Relaxed structures from a DFT study of Y on Cu's site in Cu (Fm-3m)

They can include metastable forms and reference structures, such as a clean host or a free molecule. Learned potentials proposed many of the starting structures, and made any amorphous part.

A periodic cell (Cu215Y), relaxed in r2SCAN:
216
Lattice="0 10.7276 10.7276 10.7276 0 10.7276 10.7276 10.7276 0" pbc="T T T"
Y 0 0 0
Cu 1.898 1.898 0
Cu 3.622 3.622 0
Cu 5.364 5.364 0
Cu 7.106 7.106 0
Cu 8.83 8.83 0
Cu 3.604 1.807 1.807
Cu 1.807 3.604 1.807
Cu 5.373 3.581 1.794
Cu 3.581 5.373 1.794
Cu 7.147 5.355 1.794
Cu 5.355 7.147 1.794
Cu 8.92 7.123 1.807
Cu 7.123 8.92 1.807
Cu 1.898 0 1.898
Cu 0 1.898 1.898
Cu 10.728 8.83 1.898
Cu 8.83 10.728 1.898
Cu 3.622 0 3.622
Cu 1.807 1.807 3.604
Cu 5.373 1.794 3.581
Cu 0 3.622 3.622
Cu 3.586 3.586 3.586
Cu 7.152 3.575 3.575
Cu 1.794 5.373 3.581
Cu 5.364 5.364 3.58
Cu 8.934 5.355 3.581
Cu 7.142 7.142 3.586
Cu 10.728 7.106 3.622
Cu 3.575 7.152 3.575
Cu 5.355 8.934 3.581
Cu 8.92 8.92 3.604
Cu 7.106 10.728 3.622
Cu 10.728 10.728 3.552
Cu 5.364 0 5.364
Cu 3.581 1.794 5.373
Cu 7.147 1.794 5.355
Cu 1.794 3.581 5.373
Cu 5.364 3.58 5.364
Cu 8.934 3.581 5.355
Cu 0 5.364 5.364
Cu 3.58 5.364 5.364
Cu 7.148 5.364 5.364
Cu 10.728 5.364 5.364
Cu 1.794 7.147 5.355
Cu 5.364 7.148 5.364
Cu 8.934 7.147 5.373
Cu 12.521 7.147 5.373
Cu 3.581 8.934 5.355
Cu 7.147 8.934 5.373
Cu 10.728 8.941 5.362
Cu 14.308 8.934 5.373
Cu 5.364 10.728 5.364
Cu 8.941 10.728 5.362
Cu 12.514 10.728 5.362
Cu 7.147 12.521 5.373
Cu 10.728 12.514 5.362
Cu 8.934 14.308 5.373
Cu 7.106 0 7.106
Cu 5.355 1.794 7.147
Cu 8.92 1.807 7.123
Cu 7.142 3.586 7.142
Cu 10.728 3.622 7.106
Cu 1.794 5.355 7.147
Cu 5.364 5.364 7.148
Cu 8.934 5.373 7.147
Cu 12.521 5.373 7.147
Cu 0 7.106 7.106
Cu 3.586 7.142 7.142
Cu 1.807 8.92 7.123
Cu 5.373 8.934 7.147
Cu 16.082 8.934 7.147
Cu 3.622 10.728 7.106
Cu 10.728 10.728 7.149
Cu 5.373 12.521 7.147
Cu 8.934 16.082 7.147
Cu 3.575 3.575 7.152
Cu 7.152 7.152 7.152
Cu 10.728 7.153 7.153
Cu 14.303 7.152 7.152
Cu 8.941 8.941 7.153
Cu 12.514 8.941 7.153
Cu 7.153 10.728 7.153
Cu 14.302 10.728 7.153
Cu 8.941 12.514 7.153
Cu 12.514 12.514 7.153
Cu 7.152 14.303 7.152
Cu 10.728 14.302 7.153
Cu 8.83 0 8.83
Cu 10.728 1.898 8.83
Cu 0 8.83 8.83
Cu 1.898 10.728 8.83
Cu 7.123 1.807 8.92
Cu 5.355 3.581 8.934
Cu 8.92 3.604 8.92
Cu 3.581 5.355 8.934
Cu 7.147 5.373 8.934
Cu 10.728 5.362 8.941
Cu 14.308 5.373 8.934
Cu 1.807 7.123 8.92
Cu 5.373 7.147 8.934
Cu 16.082 7.147 8.934
Cu 8.941 7.153 8.941
Cu 12.514 7.153 8.941
Cu 3.604 8.92 8.92
Cu 7.153 8.941 8.941
Cu 10.728 8.94 8.94
Cu 14.302 8.941 8.941
Cu 5.362 10.728 8.941
Cu 8.94 10.728 8.94
Cu 12.515 10.728 8.94
Cu 16.093 10.728 8.941
Cu 7.153 12.514 8.941
Cu 10.728 12.515 8.94
Cu 14.302 12.514 8.941
Cu 5.373 14.308 8.934
Cu 8.941 14.302 8.941
Cu 12.514 14.302 8.941
Cu 7.147 16.082 8.934
Cu 10.728 16.093 8.941
Cu 8.83 1.898 10.728
Cu 7.106 3.622 10.728
Cu 10.728 3.552 10.728
Cu 5.364 5.364 10.728
Cu 8.941 5.362 10.728
Cu 12.514 5.362 10.728
Cu 3.622 7.106 10.728
Cu 10.728 7.149 10.728
Cu 7.153 7.153 10.728
Cu 14.302 7.153 10.728
Cu 1.898 8.83 10.728
Cu 5.362 8.941 10.728
Cu 8.94 8.94 10.728
Cu 12.515 8.94 10.728
Cu 16.093 8.941 10.728
Cu 3.552 10.728 10.728
Cu 7.149 10.728 10.728
Cu 10.728 10.728 10.728
Cu 14.306 10.728 10.728
Cu 17.903 10.728 10.728
Cu 5.362 12.514 10.728
Cu 8.94 12.515 10.728
Cu 12.515 12.515 10.728
Cu 16.093 12.514 10.728
Cu 7.153 14.302 10.728
Cu 10.728 14.306 10.728
Cu 14.302 14.302 10.728
Cu 8.941 16.093 10.728
Cu 12.514 16.093 10.728
Cu 10.728 17.903 10.728
Cu 7.147 5.373 12.521
Cu 10.728 5.362 12.514
Cu 5.373 7.147 12.521
Cu 8.941 7.153 12.514
Cu 12.514 7.153 12.514
Cu 7.153 8.941 12.514
Cu 10.728 8.94 12.515
Cu 14.302 8.941 12.514
Cu 5.362 10.728 12.514
Cu 8.94 10.728 12.515
Cu 12.515 10.728 12.515
Cu 16.093 10.728 12.514
Cu 7.153 12.514 12.514
Cu 10.728 12.515 12.515
Cu 14.302 12.514 12.514
Cu 17.851 12.535 12.535
Cu 8.941 14.302 12.514
Cu 12.514 14.302 12.514
Cu 16.082 14.308 12.521
Cu 19.648 14.332 12.535
Cu 10.728 16.093 12.514
Cu 14.308 16.082 12.521
Cu 12.535 17.851 12.535
Cu 14.332 19.648 12.535
Cu 8.934 5.373 14.308
Cu 7.152 7.152 14.303
Cu 10.728 7.153 14.302
Cu 5.373 8.934 14.308
Cu 8.941 8.941 14.302
Cu 12.514 8.941 14.302
Cu 7.153 10.728 14.302
Cu 10.728 10.728 14.306
Cu 14.302 10.728 14.302
Cu 8.941 12.514 14.302
Cu 12.514 12.514 14.302
Cu 16.082 12.521 14.308
Cu 19.648 12.535 14.332
Cu 10.728 14.302 14.302
Cu 14.303 14.303 14.303
Cu 17.869 14.314 14.314
Cu 12.521 16.082 14.308
Cu 16.091 16.091 14.308
Cu 14.314 17.869 14.314
Cu 12.535 19.648 14.332
Cu 8.934 7.147 16.082
Cu 7.147 8.934 16.082
Cu 10.728 8.941 16.093
Cu 8.941 10.728 16.093
Cu 12.514 10.728 16.093
Cu 10.728 12.514 16.093
Cu 14.308 12.521 16.082
Cu 12.521 14.308 16.082
Cu 16.091 14.308 16.091
Cu 14.308 16.091 16.091
Cu 17.875 16.091 16.091
Cu 16.091 17.875 16.091
Cu 10.728 10.728 17.903
Cu 12.535 12.535 17.851
Cu 14.314 14.314 17.869
Cu 16.091 16.091 17.875
Cu 17.869 17.869 17.869
Cu 19.648 19.648 17.851
Cu 14.332 12.535 19.648
Cu 12.535 14.332 19.648
Cu 19.648 17.851 19.648
Cu 17.851 19.648 19.648
